Relaxed structures from a DFT study of SiH2(NHtBu)2 adsorbed on β-Si3N4(0001) with 6.0 OH and 6.0 NH per nm²

They can include metastable forms and reference structures, such as a clean host or a free molecule. Learned potentials proposed many of the starting structures, and made any amorphous part.

A slab (C8H58N62O9Si46), relaxed in r2SCAN+rVV10 with the first 60 atoms held:
183
Lattice="13.1581 0 0 -6.5791 11.3953 0 0 0 32" pbc="T T F"
H 10.907 0.976 5
H 6.859 1.361 5
H 1.971 1.461 5
H 4.328 4.775 5
H 0.28 5.159 5
H 8.55 5.26 5
H -2.251 8.573 5
H 6.859 8.957 5
H 1.971 9.058 5
H 4.546 1.866 5.36
H -0.657 2.727 5.36
H 9.268 3.005 5.359
H -2.033 5.664 5.36
H 5.922 6.525 5.36
H 2.689 6.803 5.359
H 4.546 9.463 5.36
H -0.657 10.323 5.36
H -3.89 10.602 5.359
N 8.772 0 6.197
Si 10.487 0.212 6.197
Si 7.731 1.379 6.197
Si 1.52 2.207 6.197
N -0.203 2.392 6.197
N 4.609 2.426 6.197
N 8.752 2.779 6.197
N 2.193 3.798 6.197
Si 3.908 4.011 6.197
Si 1.152 5.177 6.197
Si 8.099 6.006 6.197
N -1.97 6.225 6.197
N 6.376 6.191 6.197
N 2.173 6.577 6.197
N -4.386 7.597 6.197
Si -2.672 7.809 6.197
Si 7.731 8.975 6.197
Si 1.52 9.804 6.197
N -0.203 9.989 6.197
N 4.609 10.023 6.197
N -4.406 10.375 6.197
N 4.386 0 7.649
N 10.985 1.02 7.649
N 1.97 1.372 7.649
N 6.782 1.406 7.649
Si 5.059 1.591 7.649
Si -1.152 2.42 7.649
Si 9.251 3.586 7.649
N -2.193 3.799 7.649
N 4.406 4.818 7.649
N 0.203 5.205 7.649
N 8.549 5.171 7.649
Si -1.52 5.389 7.649
Si 5.427 6.218 7.649
Si 2.672 7.384 7.649
N 4.386 7.597 7.649
N -2.173 8.617 7.649
N 1.97 8.969 7.649
N 6.782 9.003 7.649
Si 5.059 9.188 7.649
Si -1.152 10.017 7.649
Si -3.908 11.183 7.649
Si 10.489 0.201 9.102
Si 7.738 1.39 9.098
Si 1.51 2.211 9.097
N -0.218 2.392 9.101
N 4.619 2.41 9.1
N 8.761 2.791 9.097
N 2.194 3.802 9.117
Si 3.913 3.997 9.098
Si 1.158 5.189 9.103
Si 8.083 6.009 9.096
N -1.964 6.204 9.103
N 6.358 6.199 9.097
N 2.184 6.59 9.098
N -4.386 7.598 9.123
Si -2.663 7.792 9.099
Si 7.74 8.989 9.098
Si 1.503 9.805 9.098
N -0.222 9.992 9.101
N 4.612 10.008 9.099
N -4.392 10.389 9.1
N 2.189 11.394 9.121
N 1.986 1.394 10.54
N 4.423 4.792 10.549
N 8.514 5.174 10.549
N 6.798 9.027 10.55
N 10.974 0.997 10.557
N 6.801 1.432 10.554
Si 5.077 1.587 10.563
Si -1.159 2.395 10.569
Si 9.249 3.608 10.552
N 0.222 5.226 10.558
Si -1.497 5.376 10.568
Si 5.409 6.209 10.556
Si 2.661 7.399 10.562
N -2.163 8.586 10.552
N 1.937 8.97 10.55
Si 5.076 9.186 10.56
Si -1.167 9.998 10.563
Si -3.91 11.208 10.56
N 10.964 3.793 10.65
N 4.381 7.6 10.655
N -2.188 11.393 10.663
N -0.137 2.385 11.924
Si 10.476 0.222 12.028
Si 7.738 1.362 12.014
Si 1.542 2.219 12.012
N 4.58 2.442 11.979
N 8.769 2.738 11.968
Si 3.899 4.022 12.019
Si 1.146 5.144 12.034
Si 8.103 6.022 12.01
N -2.019 6.235 11.97
N 6.403 6.24 11.961
N 2.182 6.524 11.966
Si -2.691 7.812 12.019
Si 7.731 8.964 12.016
Si 1.532 9.812 12.015
N -0.171 10.017 11.973
N 4.56 10.034 11.969
N -4.398 10.334 11.962
N 2.207 3.798 12.149
N 8.768 7.598 12.159
N 2.188 11.392 12.155
H 4.087 1.823 12.624
H 9.57 2.647 12.592
H -2.451 5.603 12.643
H 2.957 6.428 12.622
H 6.1 6.961 12.615
H 4.091 9.407 12.621
H -3.635 10.256 12.633
H -0.478 10.735 12.628
H -0.628 2.498 12.804
H 8.457 4.201 13.135
H 6.012 1.973 13.203
H 5.283 5.219 13.214
H 1.878 8.014 13.206
H -1.308 9.001 13.22
H 6.021 9.583 13.221
H 1.832 0.456 13.272
O 11.001 1.079 13.296
O 2.066 1.395 13.324
O 6.765 1.365 13.331
O 4.374 4.891 13.318
O 8.575 5.155 13.309
H -0.536 5.782 13.283
O -2.223 8.688 13.316
O 6.747 8.942 13.32
O 2.048 8.967 13.316
O 0.207 5.166 13.364
H 10.453 1.26 14.12
H 10.738 3.909 14.189
H -2.68 6.341 14.959
H 8.908 2.338 15.239
H 2.79 10.759 15.175
N 9.827 2.019 15.535
H -0.787 2.627 15.466
Si 11.046 3.28 15.503
H 7.884 0.206 15.618
H 8.638 4.878 15.788
C -2.475 6.688 15.973
H -1.412 6.929 16.049
C 2.262 11.237 16.001
H -3.047 7.605 16.124
H 11.597 0.111 16.154
C 9.658 0.986 16.597
N -2.035 4.397 16.796
C 8.826 5.242 16.801
H 2.06 10.476 16.758
H 8.202 6.127 16.938
C 11.034 0.478 17.016
C -2.862 5.607 16.987
H -1.1 4.528 17.16
H 11.62 1.261 17.503
H 7.944 1.95 17.512
H 8.518 4.482 17.52
H 4.339 11.053 17.726
C 8.929 1.575 17.804
H 9.5 2.401 18.231
C -2.629 6.114 18.408
H 8.784 0.814 18.573
H -1.577 6.372 18.558
H -3.222 7.011 18.599
H -2.904 5.35 19.137

A slab (C8H58N62O9Si46), relaxed in r2SCAN+rVV10 with the first 60 atoms held:
183
Lattice="13.1581 0 0 -6.5791 11.3953 0 0 0 32" pbc="T T F"
H 10.907 0.976 5
H 6.859 1.361 5
H 1.971 1.461 5
H 4.328 4.775 5
H 0.28 5.159 5
H 8.55 5.26 5
H -2.251 8.573 5
H 6.859 8.957 5
H 1.971 9.058 5
H 4.546 1.866 5.36
H -0.657 2.727 5.36
H 9.268 3.005 5.359
H -2.033 5.664 5.36
H 5.922 6.525 5.36
H 2.689 6.803 5.359
H 4.546 9.463 5.36
H -0.657 10.323 5.36
H -3.89 10.602 5.359
N 8.772 0 6.197
Si 10.487 0.212 6.197
Si 7.731 1.379 6.197
Si 1.52 2.207 6.197
N -0.203 2.392 6.197
N 4.609 2.426 6.197
N 8.752 2.779 6.197
N 2.193 3.798 6.197
Si 3.908 4.011 6.197
Si 1.152 5.177 6.197
Si 8.099 6.006 6.197
N -1.97 6.225 6.197
N 6.376 6.191 6.197
N 2.173 6.577 6.197
N -4.386 7.597 6.197
Si -2.672 7.809 6.197
Si 7.731 8.975 6.197
Si 1.52 9.804 6.197
N -0.203 9.989 6.197
N 4.609 10.023 6.197
N -4.406 10.375 6.197
N 4.386 0 7.649
N 10.985 1.02 7.649
N 1.97 1.372 7.649
N 6.782 1.406 7.649
Si 5.059 1.591 7.649
Si -1.152 2.42 7.649
Si 9.251 3.586 7.649
N -2.193 3.799 7.649
N 4.406 4.818 7.649
N 0.203 5.205 7.649
N 8.549 5.171 7.649
Si -1.52 5.389 7.649
Si 5.427 6.218 7.649
Si 2.672 7.384 7.649
N 4.386 7.597 7.649
N -2.173 8.617 7.649
N 1.97 8.969 7.649
N 6.782 9.003 7.649
Si 5.059 9.188 7.649
Si -1.152 10.017 7.649
Si -3.908 11.183 7.649
N 8.772 0 9.124
Si 10.493 0.198 9.097
Si 7.739 1.391 9.099
Si 1.512 2.214 9.1
N -0.217 2.396 9.101
N 4.616 2.412 9.098
N 8.769 2.789 9.1
N 2.194 3.804 9.113
Si 3.913 3.998 9.097
Si 1.159 5.191 9.097
Si 8.085 6.006 9.1
N -1.969 6.205 9.099
N 6.359 6.192 9.099
N 2.183 6.592 9.1
N -4.384 7.595 9.121
Si -2.665 7.796 9.102
Si 7.739 8.983 9.097
Si 1.501 9.807 9.098
N -0.224 9.995 9.103
N 4.611 10.005 9.099
N -4.399 10.388 9.099
N 1.966 1.395 10.55
N 4.416 4.795 10.547
N 0.216 5.232 10.546
N 6.79 8.986 10.539
N 11.002 0.99 10.551
N 6.8 1.431 10.552
Si 5.075 1.589 10.562
Si -1.153 2.401 10.568
Si 9.25 3.602 10.563
N 8.521 5.168 10.552
Si -1.506 5.388 10.563
Si 5.415 6.203 10.561
Si 2.661 7.405 10.562
N -2.164 8.59 10.555
N 1.939 8.975 10.551
Si 5.078 9.174 10.555
Si -1.176 10.005 10.567
Si -3.923 11.203 10.565
N 4.382 0.006 10.657
N -2.186 3.794 10.668
N 4.38 7.592 10.66
N -4.441 10.317 11.918
Si 10.471 0.211 12.009
Si 7.732 1.358 12.017
Si 1.556 2.21 12.026
N -0.157 2.408 11.985
N 4.571 2.449 11.972
N 8.767 2.728 11.97
Si 3.886 4.024 12.012
Si 1.149 5.167 12.009
Si 8.113 6.008 12.02
N -2.025 6.244 11.964
N 6.407 6.211 11.972
N 2.173 6.544 11.974
Si -2.699 7.831 12.03
Si 7.727 8.951 12.008
Si 1.528 9.815 12.018
N -0.173 10.021 11.971
N 4.562 10.026 11.966
N 2.188 3.814 12.123
N 8.762 7.588 12.16
N 2.194 11.393 12.153
H 4.094 1.829 12.628
H 9.541 2.631 12.627
H -0.45 3.146 12.626
H -2.487 5.622 12.627
H 2.951 6.437 12.625
H 6.107 6.933 12.628
H 4.074 9.404 12.61
H -0.488 10.724 12.639
H -4.019 10.631 12.784
H 11.852 1.44 13.171
H 6.011 1.962 13.215
H 8.446 4.216 13.228
H 5.26 5.206 13.232
H -0.572 5.762 13.219
H 1.873 8.029 13.226
H 5.987 9.552 13.164
O 10.957 1.074 13.309
O 6.749 1.337 13.322
O 2.168 1.373 13.27
O 4.344 4.892 13.319
O 0.164 5.133 13.313
O 8.626 5.166 13.323
O 6.734 8.942 13.312
H -1.299 8.972 13.256
O 2.051 8.981 13.321
O -2.207 8.644 13.351
H 1.68 1.201 14.138
H -0.611 2.631 14.792
H -3.311 11.002 14.877
H -4.611 9.802 15.039
H 0.233 0.137 15.201
N 0.901 0.796 15.595
C -3.939 10.464 15.59
H 10.931 0.743 15.723
H 10.245 3.168 15.827
Si 0.154 2.324 16.024
H 1.229 3.314 16.233
H -3.285 9.837 16.199
H 3.312 1.646 16.382
C 1.853 0.041 16.468
C 10.714 0.651 16.791
H 9.675 0.329 16.873
C 10.003 3.043 16.885
H 8.951 2.761 16.962
C 2.812 1.025 17.128
H 6.985 9.936 17.063
H 4.771 11.271 17.222
N -0.832 2.383 17.421
H 10.137 4.008 17.381
C 10.909 1.98 17.518
C -5.497 10.655 17.532
H 3.574 0.472 17.681
H 2.297 1.68 17.834
H -0.603 3.114 18.08
H -4.808 10.097 18.171
H -6.085 11.331 18.155
C 10.565 1.812 18.996
H 9.52 1.521 19.118
H 11.196 1.046 19.45
H 10.718 2.749 19.538

A slab (C8H58N62O9Si46), relaxed in r2SCAN+rVV10 with the first 60 atoms held:
183
Lattice="13.1581 0 0 -6.5791 11.3953 0 0 0 32" pbc="T T F"
H 10.907 0.976 5
H 6.859 1.361 5
H 1.971 1.461 5
H 4.328 4.775 5
H 0.28 5.159 5
H 8.55 5.26 5
H -2.251 8.573 5
H 6.859 8.957 5
H 1.971 9.058 5
H 4.546 1.866 5.36
H -0.657 2.727 5.36
H 9.268 3.005 5.359
H -2.033 5.664 5.36
H 5.922 6.525 5.36
H 2.689 6.803 5.359
H 4.546 9.463 5.36
H -0.657 10.323 5.36
H -3.89 10.602 5.359
N 8.772 0 6.197
Si 10.487 0.212 6.197
Si 7.731 1.379 6.197
Si 1.52 2.207 6.197
N -0.203 2.392 6.197
N 4.609 2.426 6.197
N 8.752 2.779 6.197
N 2.193 3.798 6.197
Si 3.908 4.011 6.197
Si 1.152 5.177 6.197
Si 8.099 6.006 6.197
N -1.97 6.225 6.197
N 6.376 6.191 6.197
N 2.173 6.577 6.197
N -4.386 7.597 6.197
Si -2.672 7.809 6.197
Si 7.731 8.975 6.197
Si 1.52 9.804 6.197
N -0.203 9.989 6.197
N 4.609 10.023 6.197
N -4.406 10.375 6.197
N 4.386 0 7.649
N 10.985 1.02 7.649
N 1.97 1.372 7.649
N 6.782 1.406 7.649
Si 5.059 1.591 7.649
Si -1.152 2.42 7.649
Si 9.251 3.586 7.649
N -2.193 3.799 7.649
N 4.406 4.818 7.649
N 0.203 5.205 7.649
N 8.549 5.171 7.649
Si -1.52 5.389 7.649
Si 5.427 6.218 7.649
Si 2.672 7.384 7.649
N 4.386 7.597 7.649
N -2.173 8.617 7.649
N 1.97 8.969 7.649
N 6.782 9.003 7.649
Si 5.059 9.188 7.649
Si -1.152 10.017 7.649
Si -3.908 11.183 7.649
N 8.773 0.003 9.12
Si 10.493 0.2 9.1
Si 7.738 1.391 9.102
Si 1.504 2.208 9.099
N -0.221 2.401 9.1
N 4.614 2.405 9.103
N 8.768 2.789 9.098
N 2.192 3.798 9.124
Si 3.915 3.993 9.098
Si 1.161 5.19 9.098
Si 8.082 6.006 9.097
N -1.966 6.211 9.101
N 6.357 6.191 9.1
N 2.188 6.588 9.098
N 8.767 7.594 9.114
Si -2.673 7.8 9.1
Si 7.739 8.987 9.097
Si 1.509 9.808 9.096
N -0.218 9.989 9.1
N 4.617 10.009 9.099
N -4.397 10.389 9.099
N 8.518 5.167 10.546
N 1.982 8.985 10.537
N 6.799 9.024 10.548
N 11.001 0.997 10.552
N 1.939 1.375 10.553
N 6.8 1.426 10.555
Si 5.081 1.576 10.567
Si -1.165 2.411 10.563
Si 9.243 3.598 10.563
N 4.415 4.789 10.551
N 0.22 5.235 10.552
Si -1.504 5.396 10.566
Si 5.414 6.199 10.561
Si 2.675 7.408 10.554
N -2.191 8.601 10.551
Si 5.08 9.185 10.561
Si -1.161 9.993 10.566
Si -3.913 11.198 10.563
N -2.193 3.806 10.667
N 4.393 7.595 10.659
N -2.196 11.389 10.657
N -0.134 9.984 11.919
Si 10.478 0.224 12.02
Si 7.724 1.342 12.03
Si 1.536 2.219 12.017
N -0.167 2.431 11.97
N 4.565 2.437 11.97
N 8.761 2.72 11.964
Si 3.894 4.013 12.018
Si 1.16 5.166 12.011
Si 8.106 6.008 12.009
N 6.402 6.209 11.973
N -2.009 6.253 11.983
N 2.195 6.535 11.964
Si -2.692 7.836 12.026
Si 7.731 8.949 12.012
Si 1.544 9.812 12.007
N 4.578 10.041 11.973
N -4.404 10.328 11.972
N 8.761 7.583 12.125
N 2.193 3.802 12.156
N 2.206 11.391 12.157
H 4.117 1.813 12.64
H 9.532 2.63 12.626
H -0.472 3.149 12.627
H -2.504 5.629 12.622
H 2.978 6.425 12.609
H 6.107 6.936 12.624
H 4.101 9.42 12.627
H -3.63 10.23 12.63
H -0.62 10.17 12.788
H 1.873 0.426 13.215
H 11.862 1.409 13.229
H 8.447 4.214 13.21
H 5.269 5.205 13.226
H -0.601 5.748 13.158
H 1.895 8.007 13.167
H 6.021 9.549 13.233
O 10.949 1.09 13.324
O 2.045 1.378 13.322
H 6.041 1.984 13.264
O 4.356 4.883 13.321
O 0.169 5.166 13.312
O 8.621 5.166 13.311
O -2.26 8.773 13.276
O 6.75 8.912 13.319
O 2.056 8.958 13.309
O 6.776 1.358 13.353
H -1.891 8.394 14.137
H -2.091 5.63 14.744
H -1.205 10.489 14.952
H 0.453 9.867 15.103
H -0.304 7.505 15.211
N -1.198 7.814 15.588
C -0.445 10.149 15.659
H 0.131 4.92 15.785
H -1.821 3.293 15.878
Si -2.261 6.468 15.953
H -3.636 6.997 16.051
H -0.188 10.994 16.3
H -3.052 9.562 16.408
C -0.962 8.979 16.495
C -1.638 3.162 16.947
C 0.265 4.78 16.86
H 0.975 3.961 16.987
H -0.958 2.317 17.073
H 1.022 8.338 17.092
C -2.28 9.367 17.156
H 0.704 5.685 17.284
H 10.569 2.91 17.423
N -1.991 5.57 17.384
C -1.053 4.442 17.554
C 0.072 8.61 17.559
H -2.138 10.274 17.745
H -2.64 8.585 17.829
H -2.785 5.494 18.004
H -0.278 7.766 18.157
H 0.257 9.458 18.222
C -0.814 4.246 19.049
H -0.127 3.416 19.225
H -0.39 5.15 19.489
H -1.752 4.02 19.564

A slab (C8H58N62O9Si46), relaxed in r2SCAN+rVV10 with the first 60 atoms held:
183
Lattice="13.1581 0 0 -6.5791 11.3953 0 0 0 32" pbc="T T F"
H 10.907 0.976 5
H 6.859 1.361 5
H 1.971 1.461 5
H 4.328 4.775 5
H 0.28 5.159 5
H 8.55 5.26 5
H -2.251 8.573 5
H 6.859 8.957 5
H 1.971 9.058 5
H 4.546 1.866 5.36
H -0.657 2.727 5.36
H 9.268 3.005 5.359
H -2.033 5.664 5.36
H 5.922 6.525 5.36
H 2.689 6.803 5.359
H 4.546 9.463 5.36
H -0.657 10.323 5.36
H -3.89 10.602 5.359
N 8.772 0 6.197
Si 10.487 0.212 6.197
Si 7.731 1.379 6.197
Si 1.52 2.207 6.197
N -0.203 2.392 6.197
N 4.609 2.426 6.197
N 8.752 2.779 6.197
N 2.193 3.798 6.197
Si 3.908 4.011 6.197
Si 1.152 5.177 6.197
Si 8.099 6.006 6.197
N -1.97 6.225 6.197
N 6.376 6.191 6.197
N 2.173 6.577 6.197
N -4.386 7.597 6.197
Si -2.672 7.809 6.197
Si 7.731 8.975 6.197
Si 1.52 9.804 6.197
N -0.203 9.989 6.197
N 4.609 10.023 6.197
N -4.406 10.375 6.197
N 4.386 0 7.649
N 10.985 1.02 7.649
N 1.97 1.372 7.649
N 6.782 1.406 7.649
Si 5.059 1.591 7.649
Si -1.152 2.42 7.649
Si 9.251 3.586 7.649
N -2.193 3.799 7.649
N 4.406 4.818 7.649
N 0.203 5.205 7.649
N 8.549 5.171 7.649
Si -1.52 5.389 7.649
Si 5.427 6.218 7.649
Si 2.672 7.384 7.649
N 4.386 7.597 7.649
N -2.173 8.617 7.649
N 1.97 8.969 7.649
N 6.782 9.003 7.649
Si 5.059 9.188 7.649
Si -1.152 10.017 7.649
Si -3.908 11.183 7.649
Si 10.489 0.2 9.099
Si 7.738 1.389 9.097
Si 1.504 2.209 9.098
N -0.221 2.394 9.101
N 4.609 2.408 9.1
N 8.763 2.789 9.097
N 2.193 3.799 9.121
Si 3.913 3.998 9.099
Si 1.163 5.192 9.098
Si 8.085 6.007 9.096
N -1.964 6.205 9.101
N 6.359 6.196 9.099
N 2.192 6.59 9.101
N -4.383 7.595 9.114
Si -2.663 7.793 9.097
Si 7.741 8.983 9.095
Si 1.504 9.806 9.098
N -0.222 9.996 9.1
N 4.619 10.01 9.103
N -4.395 10.388 9.102
N 2.19 11.394 9.115
N 10.975 1.007 10.547
N 6.792 1.427 10.545
N 4.418 4.797 10.549
N 0.223 5.229 10.548
N 8.524 5.17 10.544
N -2.158 8.589 10.548
N 1.942 8.972 10.548
N 6.804 9.01 10.547
N 1.948 1.379 10.551
Si 5.073 1.585 10.562
Si -1.167 2.401 10.566
Si 9.244 3.599 10.561
Si -1.498 5.38 10.563
Si 5.417 6.21 10.563
Si 2.672 7.408 10.564
Si 5.085 9.198 10.575
Si -1.163 10.002 10.565
Si -3.922 11.199 10.568
N 10.964 3.796 10.663
N 4.393 7.606 10.67
N -2.2 11.391 10.671
Si 10.464 0.237 12.02
Si 7.724 1.359 12.011
Si 1.532 2.228 12.009
N -0.161 2.409 11.956
N 4.565 2.445 11.968
N 8.745 2.739 11.969
Si 3.893 4.024 12.015
Si 1.154 5.162 12.014
Si 8.121 6.007 12.009
N -2 6.235 11.974
N 6.417 6.21 11.969
N 2.185 6.533 11.966
Si -2.678 7.81 12.011
Si 7.735 8.934 12.007
Si 1.543 9.814 12.016
N -0.167 10.012 11.972
N 4.593 10.082 11.963
N -4.42 10.331 11.983
N 8.763 0.003 12.125
N 2.196 3.804 12.149
N -4.371 7.583 12.118
H 4.099 1.826 12.63
H 9.515 2.638 12.63
H -2.475 5.615 12.63
H 2.951 6.447 12.633
H 6.11 6.918 12.636
H -3.638 10.23 12.632
H -0.466 10.733 12.628
H -0.523 3.016 12.688
H 4.287 9.469 12.714
H 6.016 1.961 13.235
H 8.457 4.234 13.242
H 5.274 5.196 13.24
H -0.559 5.766 13.228
H 1.868 8.039 13.249
H -1.314 9.007 13.224
H 1.858 0.46 13.255
O 10.804 1.137 13.34
O 6.741 1.32 13.316
O 2.058 1.408 13.328
O 4.357 4.885 13.323
O 0.182 5.145 13.322
O 8.645 5.184 13.319
O -2.225 8.681 13.317
O 6.777 8.79 13.321
O 2.053 8.989 13.327
H 11.722 1.281 13.602
H 6.352 9.602 13.634
H 6.455 11.047 14.34
H -4.295 10.375 14.812
H 0.679 1.874 15.164
H 8.109 8.114 15.473
H 0.124 4.264 15.627
N -0.071 1.59 15.787
H -1.579 3.812 15.758
H -2.874 10.282 15.843
C -3.923 10.578 15.819
Si 6.191 11.302 15.794
H 2.59 0.255 16.016
H 4.773 11.016 16.097
C -0.642 3.899 16.312
H -3.614 7.93 16.494
C -4.647 8.284 16.472
C -4.722 9.77 16.835
N 7.032 10.212 16.805
C -0.247 2.545 16.898
H 1.868 3.012 17.016
H -0.774 4.64 17.104
H 7.934 7.686 17.183
H 10.869 1.92 17.279
H 6.445 9.646 17.403
C 1.064 2.681 17.678
C 11.807 2.044 17.823
H 1.348 1.719 18.108
C -4.151 9.99 18.238
H 12.073 1.086 18.279
H -3.12 9.635 18.298
H 0.969 3.409 18.486
H -4.17 11.049 18.499
H -1.512 2.762 18.628
H -4.741 9.445 18.979

A slab (H36N60O9Si45), relaxed in r2SCAN+rVV10 with the first 60 atoms held:
150
Lattice="13.1581 0 0 -6.5791 11.3953 0 0 0 25" pbc="T T F"
H 10.907 0.976 5
H 6.859 1.361 5
H 1.971 1.461 5
H 4.328 4.775 5
H 0.28 5.159 5
H 8.55 5.26 5
H -2.251 8.573 5
H 6.859 8.957 5
H 1.971 9.058 5
H 4.546 1.866 5.36
H -0.657 2.727 5.36
H 9.268 3.005 5.359
H -2.033 5.664 5.36
H 5.922 6.525 5.36
H 2.689 6.803 5.359
H 4.546 9.463 5.36
H -0.657 10.323 5.36
H -3.89 10.602 5.359
N 8.772 0 6.197
Si 10.487 0.212 6.197
Si 7.731 1.379 6.197
Si 1.52 2.207 6.197
N -0.203 2.392 6.197
N 4.609 2.426 6.197
N 8.752 2.779 6.197
N 2.193 3.798 6.197
Si 3.908 4.011 6.197
Si 1.152 5.177 6.197
Si 8.099 6.006 6.197
N -1.97 6.225 6.197
N 6.376 6.191 6.197
N 2.173 6.577 6.197
N -4.386 7.597 6.197
Si -2.672 7.809 6.197
Si 7.731 8.975 6.197
Si 1.52 9.804 6.197
N -0.203 9.989 6.197
N 4.609 10.023 6.197
N -4.406 10.375 6.197
N 4.386 0 7.649
N 10.985 1.02 7.649
N 1.97 1.372 7.649
N 6.782 1.406 7.649
Si 5.059 1.591 7.649
Si -1.152 2.42 7.649
Si 9.251 3.586 7.649
N -2.193 3.799 7.649
N 4.406 4.818 7.649
N 0.203 5.205 7.649
N 8.549 5.171 7.649
Si -1.52 5.389 7.649
Si 5.427 6.218 7.649
Si 2.672 7.384 7.649
N 4.386 7.597 7.649
N -2.173 8.617 7.649
N 1.97 8.969 7.649
N 6.782 9.003 7.649
Si 5.059 9.188 7.649
Si -1.152 10.017 7.649
Si -3.908 11.183 7.649
Si 10.488 0.201 9.099
Si 7.738 1.389 9.096
Si 1.51 2.211 9.098
N -0.219 2.391 9.1
N 4.617 2.41 9.1
N 8.762 2.79 9.097
N 2.194 3.801 9.116
Si 3.913 3.998 9.099
Si 1.159 5.189 9.101
Si 8.083 6.009 9.097
N -1.966 6.204 9.102
N 6.358 6.199 9.099
N 2.187 6.589 9.099
N -4.386 7.597 9.12
Si -2.664 7.792 9.098
Si 7.741 8.988 9.098
Si 1.503 9.803 9.098
N -0.222 9.992 9.101
N 4.614 10.009 9.101
N -4.393 10.389 9.1
N 2.19 11.393 9.121
N 1.976 1.389 10.54
N 6.797 1.424 10.547
N 4.421 4.793 10.548
N 8.519 5.174 10.548
N 1.942 8.969 10.549
N 6.799 9.026 10.549
N 10.976 1.004 10.557
Si 5.075 1.587 10.563
Si -1.156 2.404 10.568
Si 9.245 3.605 10.557
N 0.22 5.224 10.552
Si -1.499 5.379 10.567
Si 5.415 6.205 10.563
Si 2.664 7.396 10.565
N -2.164 8.588 10.55
Si 5.079 9.185 10.563
Si -1.167 9.998 10.563
Si -3.912 11.205 10.562
N 10.962 3.793 10.659
N 4.385 7.599 10.665
N -2.19 11.392 10.664
N -0.141 2.38 11.93
Si 10.464 0.221 12.005
Si 7.726 1.356 12.009
Si 1.543 2.215 12.012
N 4.579 2.445 11.974
N 8.752 2.732 11.962
Si 3.896 4.022 12.017
Si 1.144 5.143 12.027
Si 8.116 6.016 12.015
N -2.013 6.241 11.968
N 6.413 6.221 11.968
N 2.177 6.524 11.967
Si -2.69 7.815 12.017
Si 7.733 8.958 12.015
Si 1.529 9.804 12.013
N -0.172 10.007 11.972
N 4.565 10.043 11.974
N -4.402 10.331 11.963
N 2.203 3.796 12.141
N 8.771 7.596 12.146
N 2.185 11.386 12.147
H 4.101 1.827 12.631
H 9.53 2.654 12.614
H -2.456 5.618 12.644
H 2.947 6.428 12.628
H 6.109 6.936 12.629
H 4.084 9.415 12.619
H -3.641 10.257 12.638
H -0.478 10.719 12.635
H -0.6 2.65 12.792
H 6.024 1.954 13.246
H 8.433 4.231 13.232
H 5.272 5.204 13.241
H 1.883 8.028 13.243
H 6.023 9.567 13.225
H 1.837 0.459 13.286
O 10.939 1.125 13.3
O 6.759 1.322 13.324
O 2.074 1.398 13.323
O 4.357 4.892 13.319
O 0.193 5.141 13.346
O 8.631 5.178 13.318
H -0.533 5.779 13.278
O -2.235 8.682 13.323
O 6.747 8.925 13.316
H -1.316 8.986 13.254
O 2.063 8.98 13.319
H 10.503 0.886 14.124

The free adsorbate (C8H22N2Si), relaxed in r2SCAN+rVV10:
33
C8H22N2Si
Si 0.888 -0.069 -1.395
H 2.248 -0.643 -1.552
H 0.426 0.55 -2.669
C -1.173 -1.745 1.116
C -0.386 -2.296 -0.079
C -1.103 -3.522 -0.644
C 1.017 -2.689 0.377
N -0.285 -1.29 -1.145
H -1.279 -2.498 1.9
H -0.658 -0.878 1.534
H -2.173 -1.434 0.805
H -0.546 -3.933 -1.487
H -1.211 -4.296 0.118
H -2.104 -3.253 -0.993
H 0.956 -3.454 1.152
H 1.548 -1.831 0.796
H 1.6 -3.083 -0.457
H -1.151 -1.182 -1.652
C 0.771 3.466 -0.644
C 0.319 2.265 0.196
C -1.153 1.973 -0.087
C 0.5 2.579 1.681
N 1.124 1.08 -0.135
H 1.825 3.685 -0.458
H 0.652 3.25 -1.708
H 0.189 4.36 -0.406
H -1.316 1.756 -1.146
H -1.499 1.119 0.496
H -1.761 2.841 0.17
H 1.553 2.769 1.907
H 0.166 1.739 2.291
H -0.068 3.467 1.965
H 2.087 1.197 0.151
